Relaxed point defects in CoW3B3 (Cmcm)

Each is one defect in a periodic cell, named by the atoms that it adds and removes. Nearby atoms may have rearranged, and its site needn't be the most stable one. Unless it was free, the lattice is the bulk crystal's, which may come from another functional.

One B vacancy (B35Co12W36), relaxed in r2SCAN:
83
Lattice="-3.1674 8.4116 0 -9.5022 0 0 7.9185 -4.2058 10.7271" pbc="T T T"
Co -4.75 4.207 0.003
Co -12.664 8.407 0.001
Co -6.338 8.408 0.003
B -7.917 0.718 1.101
B -4.756 0.716 1.1
B -1.583 0.712 1.101
W -9.503 2.438 1.139
W -6.337 2.438 1.144
W -3.168 2.429 1.144
B -9.504 4.933 1.113
B -6.343 4.931 1.106
B -3.16 4.93 1.106
W -4.752 6.637 1.147
W -11.05 6.63 1.15
W -7.957 6.631 1.152
W -6.337 0.008 2.681
W -3.179 0.006 2.682
W 0.011 0.012 2.682
B -1.58 1.75 2.683
B -7.923 1.759 2.681
B -4.751 1.758 2.682
W -7.943 4.237 2.681
W -4.75 4.222 2.682
W -1.562 4.233 2.681
B -6.366 5.964 2.682
B -3.135 5.964 2.682
W -6.336 2.438 4.222
W -3.168 2.429 4.22
W 0 2.438 4.225
W -7.956 6.631 4.213
W -4.751 6.636 4.218
W -1.548 6.629 4.214
B -4.756 0.716 4.264
B -1.583 0.711 4.262
B 1.586 0.717 4.262
B -6.343 4.93 4.258
B -3.16 4.927 4.258
B -0.001 4.933 4.251
Co -3.172 -0.005 5.36
Co 0.006 -0.004 5.361
Co 3.167 0.007 5.366
Co -4.75 4.207 5.361
Co -1.589 4.199 5.366
Co 1.588 4.201 5.367
W -3.168 -2.428 6.495
W 0.002 -2.428 6.495
W 3.167 -2.434 6.495
B -4.755 -0.717 6.458
B -1.583 -0.713 6.453
B 1.588 -0.717 6.459
W -4.75 1.779 6.502
W -1.586 1.774 6.503
W 1.584 1.776 6.505
B -6.332 3.493 6.461
B -3.169 3.491 6.459
B 0.001 3.494 6.457
B -1.584 -1.756 8.041
B 1.585 -1.755 8.043
B 4.75 -1.754 8.041
W -3.167 -0.017 8.043
W 0.001 -0.016 8.043
W 3.167 -0.011 8.046
B 3.167 2.449 8.049
B -3.165 2.451 8.048
B -0.002 2.451 8.049
W -4.75 4.194 8.045
W -1.584 4.19 8.046
W 1.585 4.19 8.048
W 0.002 -2.428 9.583
W 3.168 -2.428 9.589
W 6.334 -2.431 9.585
B -1.584 -0.712 9.634
B 1.587 -0.714 9.631
B 4.749 -0.716 9.63
W -1.584 1.772 9.597
W 1.583 1.779 9.595
W 4.753 1.779 9.592
B -3.164 3.487 9.632
B -0.003 3.489 9.634
B 3.169 3.492 9.635
Co 1.583 -4.198 10.724
Co 0.004 -0.005 10.725
Co 6.329 -0.007 10.723
